Relaxed structures: P63/mmc Zr3Al3C5(0001) on Cmc21 Si2N2O(010)

9 cells of Zr3Al3C5(0001) on 2 of Si2N2O(010), with [2-1-10] along [001]; the film is strained by +2.1% and −3.3% in the plane and +0.5% along its normal. The learned potential PET-MAD placed the film on the substrate, for up to three pairs of terminations. DFT then relaxed up to 6 Å on each side of the interface, with the rest of the substrate held and the rest of the film rigid, and the same atoms of each slab alone.

The interface (27 Al, 45 C, 56 N, 28 O, 56 Si and 27 Zr atoms), relaxed in r2SCAN+rVV10:
239
Lattice="-9.6977 0 0 -4.8488 -8.8743 0 0 0 46.08" pbc="T T F"
O -11.606 -8.872 6.822
O -6.757 -8.872 6.822
N -8.96 -7.148 7.365
N -4.111 -7.148 7.365
N -8.959 -1.725 7.366
N -4.11 -1.725 7.366
Si -12.264 -7.533 7.495
Si -7.415 -7.533 7.495
Si -7.413 -1.339 7.492
Si -2.564 -1.339 7.492
N -11.347 -6.918 8.739
N -6.498 -6.918 8.739
N -6.497 -1.954 8.737
N -1.649 -1.954 8.737
Si -9.667 -7.328 8.873
Si -4.818 -7.328 8.873
Si -9.666 -1.543 8.873
Si -4.817 -1.543 8.873
O -14.429 -8.873 9.433
O -9.58 -8.873 9.433
O -11.83 -4.436 9.626
O -6.981 -4.436 9.626
Si -12.13 -5.982 9.979
Si -7.281 -5.982 9.979
Si -7.281 -2.89 9.98
Si -2.433 -2.89 9.98
N -8.947 -6.341 10.107
N -4.098 -6.341 10.107
N -8.948 -2.53 10.107
N -4.099 -2.53 10.107
N -11.372 -6.362 11.477
N -6.524 -6.362 11.477
N -6.523 -2.512 11.476
N -1.674 -2.512 11.476
Si -9.698 -6.002 11.621
Si -4.849 -6.002 11.621
Si -9.698 -2.872 11.622
Si -4.849 -2.872 11.622
O -9.451 -4.437 11.978
O -4.603 -4.437 11.978
O -7.019 0 12.362
O -2.17 0 12.362
Si -12.123 -7.306 12.702
Si -7.274 -7.306 12.702
Si -7.274 -1.568 12.702
Si -2.425 -1.568 12.702
N -8.948 -6.944 12.85
N -4.1 -6.944 12.85
N -8.948 -1.93 12.85
N -4.1 -1.93 12.85
N -11.373 -6.944 14.215
N -6.524 -6.944 14.215
N -6.524 -1.93 14.215
N -1.675 -1.93 14.215
Si -9.699 -7.306 14.363
Si -4.85 -7.306 14.363
Si -9.699 -1.568 14.363
Si -4.85 -1.568 14.363
O -9.443 0 14.703
O -4.594 0 14.703
O -11.867 -4.437 15.107
O -7.019 -4.437 15.107
Si -12.123 -6.005 15.447
Si -7.274 -6.005 15.447
Si -7.274 -2.869 15.447
Si -2.425 -2.869 15.447
N -8.948 -6.367 15.595
N -4.1 -6.367 15.595
N -8.949 -2.507 15.595
N -4.1 -2.507 15.595
N -11.373 -6.367 16.96
N -6.524 -6.367 16.96
N -6.524 -2.507 16.96
N -1.675 -2.507 16.96
Si -9.699 -6.005 17.107
Si -4.85 -6.005 17.107
Si -9.699 -2.869 17.107
Si -4.85 -2.869 17.107
O -9.443 -4.437 17.448
O -4.594 -4.437 17.448
O -7.019 0 17.851
O -2.17 0 17.851
Si -12.123 -7.306 18.192
Si -7.274 -7.306 18.192
Si -7.274 -1.568 18.192
Si -2.425 -1.568 18.192
N -8.948 -6.944 18.339
N -4.1 -6.944 18.339
N -8.948 -1.93 18.339
N -4.1 -1.93 18.339
N -11.373 -6.944 19.704
N -6.524 -6.944 19.704
N -6.524 -1.93 19.704
N -1.675 -1.93 19.704
Si -9.699 -7.306 19.852
Si -4.85 -7.306 19.852
Si -9.699 -1.568 19.852
Si -4.85 -1.568 19.852
O -9.435 -0.001 20.198
O -4.596 -0.002 20.201
O -7.022 -4.432 20.537
O -11.82 -4.446 20.7
Si -7.244 -5.988 20.944
Si -7.295 -2.879 20.925
Si -12.101 -6.032 20.962
Si -2.434 -2.865 20.958
N -4.12 -2.556 21.038
N -8.914 -6.376 21.071
N -4.085 -6.365 21.096
N -8.977 -2.541 21.059
N -11.317 -6.511 22.427
N -6.472 -6.237 22.484
Si -9.766 -2.904 22.546
Si -4.876 -2.876 22.545
N -6.566 -2.553 22.451
N -1.727 -2.439 22.493
Si -9.671 -6.051 22.574
Si -4.786 -5.973 22.627
O -9.547 -4.47 22.895
O -4.5 -4.407 22.979
O -7.056 -8.709 23.12
Si -2.514 -1.348 23.631
O -7.029 -0.108 23.577
Si -12.037 -7.359 23.738
Si -7.157 -7.194 23.742
N -4.175 -1.818 23.689
N -8.86 -6.906 23.827
N -4.004 -6.95 23.846
N -9.034 -2.022 23.791
Si -7.328 -1.715 23.786
N -11.326 -6.816 25.208
N -6.576 -2.306 25.234
Si -4.89 -1.889 25.242
Si -9.939 -1.76 25.239
Si -4.663 -7.448 25.342
Si -9.667 -7.211 25.3
N -6.295 -6.957 25.256
N -1.912 -1.309 25.251
O -9.147 -0.238 25.545
O -4.862 -0.102 25.648
Al -11.935 -6.206 26.904
Al -5.898 -6.109 27.021
Al -7.102 -3.044 26.972
Al -2.301 -0.444 27.014
Al -10.285 -3.215 27.135
Al -3.932 -3.167 27.089
C -4.078 -7.045 27.17
Al -8.788 -6.188 27.25
Al -8.759 -0.244 27.3
Al -5.515 -0.188 27.343
C -11.985 -4.216 27.75
C -8.701 -4.185 27.88
C -5.596 -4.171 27.852
C -7.229 -7.207 28.041
C -7.15 -1.162 28.008
C -10.448 -7.151 28.094
C -3.902 -1.223 28.07
C -0.692 -1.206 28.06
Zr -5.635 -8.126 29.446
Zr -10.429 -5.169 29.409
Zr -3.966 -5.092 29.357
Zr -5.547 -2.202 29.431
Zr -2.311 -2.177 29.415
Zr -11.969 -8.127 29.529
Zr -8.767 -8.091 29.482
Zr -7.184 -5.125 29.455
Zr -8.785 -2.184 29.472
C -12.045 -6.132 30.704
C -5.539 -6.137 30.695
C -10.399 -3.193 30.738
C -7.169 -3.2 30.749
C -3.94 -3.232 30.701
C -8.793 -6.13 30.755
C -8.795 -0.219 30.752
C -5.585 -0.223 30.769
C -2.305 -0.228 30.756
Zr -10.407 -7.121 32.141
Zr -7.172 -7.125 32.13
Zr -3.951 -7.127 32.099
Zr -8.793 -4.177 32.122
Zr -5.553 -4.177 32.114
Zr -2.329 -4.177 32.101
Zr -7.173 -1.226 32.138
Zr -3.941 -1.215 32.121
Zr -0.716 -1.218 32.128
C -12.026 -8.107 33.521
C -8.793 -8.107 33.521
C -5.561 -8.107 33.521
C -10.409 -5.149 33.521
C -7.177 -5.149 33.521
C -3.944 -5.149 33.521
C -8.793 -2.191 33.521
C -5.561 -2.191 33.521
C -2.328 -2.191 33.521
Zr -12.024 -6.151 34.78
Zr -8.792 -6.151 34.78
Zr -5.559 -6.151 34.78
Zr -10.408 -3.193 34.78
Zr -7.175 -3.193 34.78
Zr -3.943 -3.193 34.78
Zr -8.792 -0.235 34.78
Zr -5.559 -0.235 34.78
Zr -2.327 -0.235 34.78
C -10.408 -7.116 36.215
C -7.176 -7.116 36.215
C -3.943 -7.116 36.215
C -8.792 -4.158 36.215
C -5.56 -4.158 36.215
C -2.327 -4.158 36.215
C -7.176 -1.2 36.215
C -3.943 -1.2 36.215
C -0.711 -1.2 36.215
Al -12.025 -8.106 37.094
Al -8.793 -8.106 37.094
Al -5.56 -8.106 37.094
Al -10.409 -5.148 37.094
Al -7.177 -5.148 37.094
Al -3.944 -5.148 37.094
Al -8.793 -2.19 37.094
Al -5.56 -2.19 37.094
Al -2.328 -2.19 37.094
C -12.029 -8.119 39.063
C -8.797 -8.119 39.063
C -5.564 -8.119 39.063
C -10.413 -5.161 39.063
C -7.181 -5.161 39.063
C -3.948 -5.161 39.063
C -8.797 -2.203 39.063
C -5.564 -2.203 39.063
C -2.332 -2.203 39.063
Al -10.413 -7.087 39.271
Al -7.181 -7.087 39.271
Al -3.948 -7.087 39.271
Al -8.797 -4.129 39.271
Al -5.564 -4.129 39.271
Al -2.332 -4.129 39.271
Al -7.181 -1.171 39.271
Al -3.948 -1.171 39.271
Al -0.715 -1.171 39.271

The strained slab of P63/mmc Zr3Al3C5(0001) alone (27 Al, 45 C and 27 Zr atoms), relaxed in r2SCAN+rVV10:
99
Lattice="-9.6977 0 0 -4.8488 -8.8743 0 0 0 25.6" pbc="T T F"
Al -12.022 -6.176 6.784
Al -8.789 -6.177 6.784
Al -5.556 -6.177 6.784
Al -10.405 -3.218 6.784
Al -7.173 -3.218 6.784
Al -3.94 -3.219 6.784
Al -8.789 -0.261 6.784
Al -5.556 -0.26 6.784
Al -2.324 -0.26 6.784
C -10.407 -7.186 7.312
C -7.173 -7.186 7.312
C -3.941 -7.187 7.312
C -8.79 -4.229 7.312
C -5.558 -4.228 7.312
C -2.324 -4.228 7.312
C -7.173 -1.27 7.312
C -3.941 -1.27 7.312
C -0.709 -1.27 7.312
Zr -12.017 -8.107 9.036
Zr -8.784 -8.107 9.036
Zr -5.552 -8.107 9.036
Zr -10.4 -5.149 9.036
Zr -7.168 -5.149 9.036
Zr -3.935 -5.149 9.036
Zr -8.784 -2.191 9.036
Zr -5.552 -2.191 9.036
Zr -2.319 -2.191 9.036
C -12.018 -6.162 10.256
C -8.786 -6.162 10.256
C -5.553 -6.162 10.256
C -10.402 -3.204 10.256
C -7.169 -3.204 10.256
C -3.937 -3.204 10.256
C -8.785 -0.246 10.256
C -5.553 -0.246 10.256
C -2.32 -0.246 10.256
Zr -10.403 -7.151 11.657
Zr -7.171 -7.151 11.657
Zr -3.938 -7.151 11.657
Zr -8.787 -4.193 11.657
Zr -5.554 -4.193 11.657
Zr -2.322 -4.193 11.657
Zr -7.171 -1.235 11.657
Zr -3.938 -1.235 11.657
Zr -0.706 -1.235 11.657
C -12.016 -8.13 13.052
C -8.783 -8.13 13.052
C -5.551 -8.13 13.052
C -10.399 -5.172 13.052
C -7.167 -5.172 13.052
C -3.934 -5.172 13.052
C -8.783 -2.214 13.052
C -5.551 -2.214 13.052
C -2.318 -2.214 13.052
Zr -12.014 -6.174 14.31
Zr -8.782 -6.174 14.31
Zr -5.549 -6.174 14.31
Zr -10.398 -3.216 14.31
Zr -7.165 -3.216 14.31
Zr -3.933 -3.216 14.31
Zr -8.782 -0.258 14.31
Zr -5.549 -0.258 14.31
Zr -2.317 -0.258 14.31
C -10.398 -7.139 15.745
C -7.166 -7.139 15.745
C -3.933 -7.139 15.745
C -8.782 -4.181 15.745
C -5.55 -4.181 15.745
C -2.317 -4.181 15.745
C -7.166 -1.223 15.745
C -3.933 -1.223 15.745
C -0.701 -1.223 15.745
Al -12.015 -8.129 16.624
Al -8.783 -8.129 16.624
Al -5.55 -8.129 16.624
Al -10.399 -5.171 16.624
Al -7.167 -5.171 16.624
Al -3.934 -5.171 16.624
Al -8.783 -2.213 16.624
Al -5.55 -2.213 16.624
Al -2.318 -2.213 16.624
C -12.019 -8.142 18.593
C -8.787 -8.142 18.593
C -5.554 -8.142 18.593
C -10.403 -5.184 18.593
C -7.17 -5.184 18.593
C -3.938 -5.184 18.593
C -8.787 -2.226 18.593
C -5.554 -2.226 18.593
C -2.322 -2.226 18.593
Al -10.403 -7.11 18.801
Al -7.17 -7.11 18.801
Al -3.938 -7.11 18.801
Al -8.787 -4.152 18.801
Al -5.554 -4.152 18.801
Al -2.321 -4.152 18.801
Al -7.17 -1.194 18.801
Al -3.938 -1.194 18.801
Al -0.705 -1.194 18.801

The interface (27 Al, 45 C, 56 N, 28 O, 56 Si and 27 Zr atoms), relaxed in r2SCAN+rVV10:
239
Lattice="-9.6977 0 0 -4.8488 -8.8743 0 0 0 44.8" pbc="T T F"
N -11.4 -6.299 6.529
N -6.551 -6.299 6.529
O -9.278 -4.438 6.514
O -4.429 -4.438 6.514
N -6.549 -2.571 6.525
N -1.7 -2.571 6.525
Si -9.896 -5.891 6.885
Si -5.048 -5.891 6.885
Si -9.896 -2.983 6.885
Si -5.047 -2.983 6.885
O -7.172 0.001 7.422
O -2.323 0.001 7.422
Si -12.106 -7.269 7.693
Si -7.257 -7.269 7.693
Si -7.256 -1.605 7.691
Si -2.407 -1.605 7.691
N -8.926 -6.816 7.909
N -4.077 -6.816 7.909
N -8.926 -2.057 7.907
N -4.077 -2.057 7.907
N -11.377 -6.979 9.277
N -6.528 -6.979 9.277
N -6.528 -1.897 9.277
N -1.679 -1.897 9.277
Si -9.7 -7.303 9.405
Si -4.851 -7.303 9.405
Si -9.699 -1.571 9.402
Si -4.85 -1.571 9.402
O -9.392 0 9.646
O -4.543 0 9.646
O -11.881 -4.438 10.147
O -7.032 -4.438 10.147
Si -12.12 -6.017 10.49
Si -7.271 -6.017 10.49
Si -7.271 -2.859 10.491
Si -2.422 -2.859 10.491
N -8.947 -6.378 10.647
N -4.098 -6.378 10.647
N -8.947 -2.494 10.647
N -4.098 -2.494 10.647
N -11.373 -6.367 12.008
N -6.524 -6.367 12.008
N -6.524 -2.507 12.008
N -1.675 -2.507 12.008
Si -9.699 -6.005 12.155
Si -4.85 -6.005 12.155
Si -9.699 -2.869 12.155
Si -4.85 -2.869 12.155
O -9.443 -4.437 12.496
O -4.594 -4.437 12.496
O -7.019 0 12.899
O -2.17 0 12.899
Si -12.123 -7.306 13.24
Si -7.274 -7.306 13.24
Si -7.274 -1.568 13.24
Si -2.425 -1.568 13.24
N -8.948 -6.944 13.387
N -4.1 -6.944 13.387
N -8.948 -1.93 13.387
N -4.1 -1.93 13.387
N -11.373 -6.944 14.752
N -6.524 -6.944 14.752
N -6.524 -1.93 14.752
N -1.675 -1.93 14.752
Si -9.699 -7.306 14.9
Si -4.85 -7.306 14.9
Si -9.699 -1.568 14.9
Si -4.85 -1.568 14.9
O -9.443 0 15.24
O -4.594 0 15.24
O -11.867 -4.437 15.644
O -7.019 -4.437 15.644
Si -12.123 -6.005 15.984
Si -7.274 -6.005 15.984
Si -7.274 -2.869 15.984
Si -2.425 -2.869 15.984
N -8.948 -6.367 16.132
N -4.1 -6.367 16.132
N -8.949 -2.507 16.132
N -4.1 -2.507 16.132
N -11.373 -6.367 17.497
N -6.524 -6.367 17.497
N -6.524 -2.507 17.497
N -1.675 -2.507 17.497
Si -9.699 -6.005 17.645
Si -4.85 -6.005 17.645
Si -9.699 -2.869 17.645
Si -4.85 -2.869 17.645
O -9.443 -4.437 17.985
O -4.594 -4.437 17.985
O -7.019 0 18.389
O -2.17 0 18.389
Si -12.123 -7.306 18.729
Si -7.274 -7.306 18.729
Si -7.274 -1.568 18.729
Si -2.425 -1.568 18.729
N -8.948 -6.944 18.877
N -4.1 -6.944 18.877
N -8.948 -1.93 18.877
N -4.1 -1.93 18.877
N -6.532 -6.953 20.236
N -1.67 -1.973 20.203
N -11.376 -6.991 20.254
N -6.505 -1.914 20.25
Si -9.69 -7.267 20.399
Si -4.863 -7.305 20.398
Si -9.696 -1.571 20.386
Si -4.85 -1.506 20.391
O -9.396 -8.837 20.734
O -9.475 -0.006 20.715
O -11.966 -4.54 20.995
O -7.013 -4.43 20.963
Si -7.264 -5.963 21.444
Si -2.395 -3.002 21.352
Si -7.297 -2.908 21.433
Si -12.141 -6.092 21.507
N -4.124 -6.375 21.64
N -8.955 -6.282 21.594
N -8.968 -2.532 21.598
N -4.005 -2.32 21.764
N -1.737 -2.566 22.859
O -7.329 -8.775 23.044
N -11.37 -6.375 23.022
N -6.522 -6.265 22.964
N -6.599 -2.647 22.975
Si -9.706 -5.97 23.137
Si -9.766 -2.796 23.135
Si -4.831 -6.057 23.203
Si -2.947 -1.403 23.168
O -7.232 -0.086 23.221
Si -4.947 -2.876 23.291
O -9.507 -4.375 23.506
O -4.595 -4.435 23.614
Si -7.354 -7.39 24.017
Si -7.442 -1.512 24.043
Si -12.12 -7.587 24.101
N -8.982 -6.911 24.32
N -9.157 -1.782 24.318
N -4.083 -1.805 24.332
N -4.015 -6.97 24.358
C -11.594 -8.018 25.969
Al -9.752 -7.214 26.004
Al -9.824 -1.474 26.101
Al -13.418 -7.153 26.176
Al -3.579 -1.488 26.161
Al -6.673 -1.4 26.231
Al -6.677 -7.411 26.265
Al -11.567 -4.316 26.337
Al -8.314 -4.308 26.368
Al -5.122 -4.312 26.377
C -1.849 -2.377 26.794
C -6.715 -5.352 26.881
C -9.936 -5.293 26.942
C -8.367 -8.365 27.019
C -5.08 -8.365 27.037
C -3.502 -5.256 27.005
C -8.305 -2.389 27.118
C -5.12 -2.4 27.073
Zr -8.352 -6.347 28.502
Zr -11.573 -6.248 28.496
Zr -8.409 -0.44 28.535
Zr -5.037 -0.431 28.544
Zr -1.873 -0.387 28.474
Zr -5.11 -6.321 28.555
Zr -9.938 -3.337 28.554
Zr -6.727 -3.29 28.61
Zr -3.506 -3.348 28.569
C -13.178 -7.304 29.764
C -9.964 -7.312 29.752
C -6.728 -7.317 29.787
C -11.572 -4.374 29.789
C -8.35 -4.353 29.815
C -5.103 -4.353 29.821
C -9.947 -1.383 29.792
C -6.721 -1.376 29.817
C -3.502 -1.379 29.798
Zr -11.576 -8.298 31.162
Zr -8.34 -8.291 31.189
Zr -5.113 -8.29 31.19
Zr -9.956 -5.341 31.187
Zr -6.729 -5.339 31.186
Zr -3.49 -5.342 31.198
Zr -8.347 -2.375 31.216
Zr -5.105 -2.374 31.216
Zr -1.879 -2.368 31.19
C -11.575 -6.315 32.586
C -8.342 -6.315 32.586
C -5.11 -6.315 32.586
C -9.959 -3.357 32.586
C -6.726 -3.357 32.586
C -3.494 -3.357 32.586
C -8.342 -0.399 32.586
C -5.11 -0.399 32.586
C -1.877 -0.399 32.586
Zr -13.19 -7.318 33.844
Zr -9.957 -7.318 33.844
Zr -6.725 -7.318 33.844
Zr -11.574 -4.36 33.844
Zr -8.341 -4.36 33.844
Zr -5.109 -4.36 33.844
Zr -9.957 -1.401 33.844
Zr -6.725 -1.401 33.844
Zr -3.492 -1.401 33.844
C -11.574 -8.283 35.28
C -8.341 -8.283 35.28
C -5.109 -8.283 35.28
C -9.958 -5.325 35.28
C -6.725 -5.325 35.28
C -3.493 -5.325 35.28
C -8.341 -2.367 35.28
C -5.109 -2.367 35.28
C -1.876 -2.367 35.28
Al -11.575 -6.315 36.159
Al -8.342 -6.315 36.159
Al -5.11 -6.315 36.159
Al -9.958 -3.357 36.159
Al -6.726 -3.357 36.159
Al -3.493 -3.357 36.159
Al -8.342 -0.399 36.159
Al -5.11 -0.399 36.159
Al -1.877 -0.399 36.159
C -11.579 -6.327 38.127
C -8.346 -6.327 38.127
C -5.114 -6.327 38.127
C -9.963 -3.369 38.127
C -6.73 -3.369 38.127
C -3.497 -3.369 38.127
C -8.346 -0.411 38.127
C -5.114 -0.411 38.127
C -1.881 -0.411 38.127
Al -11.579 -8.254 38.336
Al -8.346 -8.254 38.336
Al -5.114 -8.254 38.336
Al -9.962 -5.296 38.336
Al -6.73 -5.296 38.336
Al -3.497 -5.296 38.336
Al -8.346 -2.338 38.336
Al -5.114 -2.338 38.336
Al -1.881 -2.338 38.336

The interface (27 Al, 45 C, 56 N, 28 O, 56 Si and 27 Zr atoms), relaxed in r2SCAN+rVV10:
239
Lattice="-9.6977 0 0 -4.8488 -8.8743 0 0 0 44.8" pbc="T T F"
N -11.4 -6.299 6.744
N -6.551 -6.299 6.744
O -9.278 -4.438 6.729
O -4.429 -4.438 6.729
N -6.549 -2.571 6.739
N -1.7 -2.571 6.739
Si -9.896 -5.891 7.1
Si -5.048 -5.891 7.1
Si -9.896 -2.983 7.099
Si -5.047 -2.983 7.099
O -7.172 0.001 7.636
O -2.323 0.001 7.636
Si -12.106 -7.269 7.907
Si -7.257 -7.269 7.907
Si -7.256 -1.605 7.906
Si -2.407 -1.605 7.906
N -8.926 -6.816 8.124
N -4.077 -6.816 8.124
N -8.926 -2.057 8.122
N -4.077 -2.057 8.122
N -11.377 -6.979 9.491
N -6.528 -6.979 9.491
N -6.528 -1.897 9.491
N -1.679 -1.897 9.491
Si -9.7 -7.303 9.62
Si -4.851 -7.303 9.62
Si -9.699 -1.571 9.617
Si -4.85 -1.571 9.617
O -9.392 0 9.861
O -4.543 0 9.861
O -11.881 -4.438 10.361
O -7.032 -4.438 10.361
Si -12.12 -6.017 10.705
Si -7.271 -6.017 10.705
Si -7.271 -2.859 10.705
Si -2.422 -2.859 10.705
N -8.947 -6.378 10.861
N -4.098 -6.378 10.861
N -8.947 -2.494 10.861
N -4.098 -2.494 10.861
N -11.373 -6.367 12.222
N -6.524 -6.367 12.222
N -6.524 -2.507 12.222
N -1.675 -2.507 12.222
Si -9.699 -6.005 12.37
Si -4.85 -6.005 12.37
Si -9.699 -2.869 12.37
Si -4.85 -2.869 12.37
O -9.443 -4.437 12.71
O -4.594 -4.437 12.71
O -7.019 0 13.114
O -2.17 0 13.114
Si -12.123 -7.306 13.454
Si -7.274 -7.306 13.454
Si -7.274 -1.568 13.454
Si -2.425 -1.568 13.454
N -8.948 -6.944 13.602
N -4.1 -6.944 13.602
N -8.948 -1.93 13.602
N -4.1 -1.93 13.602
N -11.373 -6.944 14.967
N -6.524 -6.944 14.967
N -6.524 -1.93 14.967
N -1.675 -1.93 14.967
Si -9.699 -7.306 15.114
Si -4.85 -7.306 15.114
Si -9.699 -1.568 15.114
Si -4.85 -1.568 15.114
O -9.443 0 15.455
O -4.594 0 15.455
O -11.867 -4.437 15.859
O -7.019 -4.437 15.859
Si -12.123 -6.005 16.199
Si -7.274 -6.005 16.199
Si -7.274 -2.869 16.199
Si -2.425 -2.869 16.199
N -8.948 -6.367 16.347
N -4.1 -6.367 16.347
N -8.949 -2.507 16.347
N -4.1 -2.507 16.347
N -11.373 -6.367 17.712
N -6.524 -6.367 17.712
N -6.524 -2.507 17.712
N -1.675 -2.507 17.712
Si -9.699 -6.005 17.859
Si -4.85 -6.005 17.859
Si -9.699 -2.869 17.859
Si -4.85 -2.869 17.859
O -9.443 -4.437 18.2
O -4.594 -4.437 18.2
O -7.019 0 18.603
O -2.17 0 18.603
Si -12.123 -7.306 18.944
Si -7.274 -7.306 18.944
Si -7.274 -1.568 18.944
Si -2.425 -1.568 18.944
N -8.948 -6.944 19.091
N -4.1 -6.944 19.091
N -8.948 -1.93 19.091
N -4.1 -1.93 19.091
N -6.51 -6.979 20.479
N -11.377 -6.935 20.466
N -6.524 -1.95 20.466
N -1.705 -1.922 20.476
Si -9.692 -7.274 20.595
Si -4.839 -7.346 20.615
Si -9.711 -1.585 20.564
Si -4.861 -1.54 20.613
O -9.445 -8.845 20.949
O -9.421 -0.036 20.934
O -12.006 -4.433 21.254
O -6.836 -4.488 21.479
N -8.96 -2.652 21.647
N -8.908 -6.228 21.704
Si -12.164 -5.994 21.686
Si -7.271 -2.934 21.68
Si -2.491 -2.881 21.688
Si -7.194 -6.055 21.766
N -4.102 -6.458 21.9
N -4.151 -2.458 21.901
N -11.361 -6.207 23.194
Si -9.681 -5.812 23.173
Si -9.712 -2.726 23.18
N -1.732 -2.619 23.215
N -6.47 -6.536 23.349
N -6.604 -2.555 23.276
Si -4.924 -2.901 23.381
Si -4.783 -6.125 23.459
O -9.345 -4.269 23.588
O -4.594 -4.49 23.67
O -6.706 -0.011 23.916
N -9.115 -1.385 23.983
O -2.476 -0.142 23.968
N -9.077 -6.865 24.273
Si -7.457 -1.427 24.295
Si -7.542 -7.47 24.443
Si -11.751 -7.356 24.445
Si -2.382 -1.678 24.504
N -3.807 -6.944 24.728
N -4.083 -2.176 24.791
Al -9.464 -0.709 25.717
C -4.563 -7.56 26.012
Al -9.353 -6.395 26.031
Al -4.433 -3.593 26.048
C -1.444 -1.655 26.147
C -11.106 -7.367 26.231
Al -7.706 -3.599 26.163
C -7.657 -1.59 26.172
C -4.475 -1.465 26.18
C -7.635 -7.421 26.349
Al -10.932 -3.638 26.252
C -6.058 -4.465 26.393
Al -12.718 -6.298 26.483
Al -6.055 -6.348 26.503
C -9.309 -4.525 26.454
C -2.87 -4.463 26.506
Al -6.09 -0.446 26.465
Al -2.892 -0.431 26.727
Al -7.745 -1.576 28.221
Al -4.434 -7.559 28.279
Al -10.935 -7.361 28.27
Al -7.734 -7.333 28.329
Al -6.07 -4.406 28.332
Al -4.496 -1.712 28.275
Al -1.203 -1.619 28.273
Al -9.308 -4.495 28.357
Al -2.868 -4.422 28.395
C -6.072 -0.521 28.8
C -2.871 -0.539 28.856
C -12.575 -6.469 29.039
C -6.04 -6.46 28.959
C -9.329 -0.573 29.003
C -9.336 -6.455 29.131
C -10.928 -3.482 29.148
C -7.7 -3.474 29.133
C -4.478 -3.503 29.207
Zr -12.552 -8.464 30.589
Zr -6.082 -8.471 30.591
Zr -9.321 -8.448 30.586
Zr -10.932 -5.499 30.604
Zr -7.708 -5.485 30.604
Zr -4.472 -5.506 30.587
Zr -6.094 -2.57 30.622
Zr -2.855 -2.563 30.627
Zr -9.313 -2.548 30.602
C -10.936 -7.458 31.855
C -7.704 -7.458 31.855
C -4.471 -7.458 31.855
C -9.32 -4.5 31.855
C -6.087 -4.5 31.855
C -2.855 -4.5 31.855
C -7.704 -1.542 31.855
C -4.471 -1.542 31.855
C -1.238 -1.542 31.855
Zr -12.551 -6.465 33.247
Zr -9.319 -6.465 33.247
Zr -6.086 -6.465 33.247
Zr -10.935 -3.507 33.247
Zr -7.703 -3.507 33.247
Zr -4.47 -3.507 33.247
Zr -9.319 -0.549 33.247
Zr -6.086 -0.549 33.247
Zr -2.854 -0.549 33.247
C -12.552 -8.431 34.65
C -9.319 -8.431 34.65
C -6.087 -8.431 34.65
C -10.935 -5.473 34.65
C -7.703 -5.473 34.65
C -4.47 -5.473 34.65
C -9.319 -2.514 34.65
C -6.087 -2.514 34.65
C -2.854 -2.514 34.65
Zr -10.937 -7.42 35.867
Zr -7.704 -7.42 35.867
Zr -4.472 -7.42 35.867
Zr -9.32 -4.461 35.867
Zr -6.088 -4.461 35.867
Zr -2.855 -4.461 35.867
Zr -7.704 -1.503 35.867
Zr -4.472 -1.503 35.867
Zr -1.239 -1.503 35.867
C -12.546 -6.492 37.65
C -9.313 -6.492 37.65
C -6.081 -6.492 37.65
C -10.93 -3.534 37.65
C -7.697 -3.534 37.65
C -4.465 -3.534 37.65
C -9.313 -0.575 37.65
C -6.081 -0.575 37.65
C -2.848 -0.575 37.65
Al -12.547 -8.434 38.099
Al -9.315 -8.434 38.099
Al -6.082 -8.434 38.099
Al -10.931 -5.476 38.099
Al -7.698 -5.476 38.099
Al -4.466 -5.476 38.099
Al -9.315 -2.518 38.099
Al -6.082 -2.518 38.099
Al -2.85 -2.518 38.099
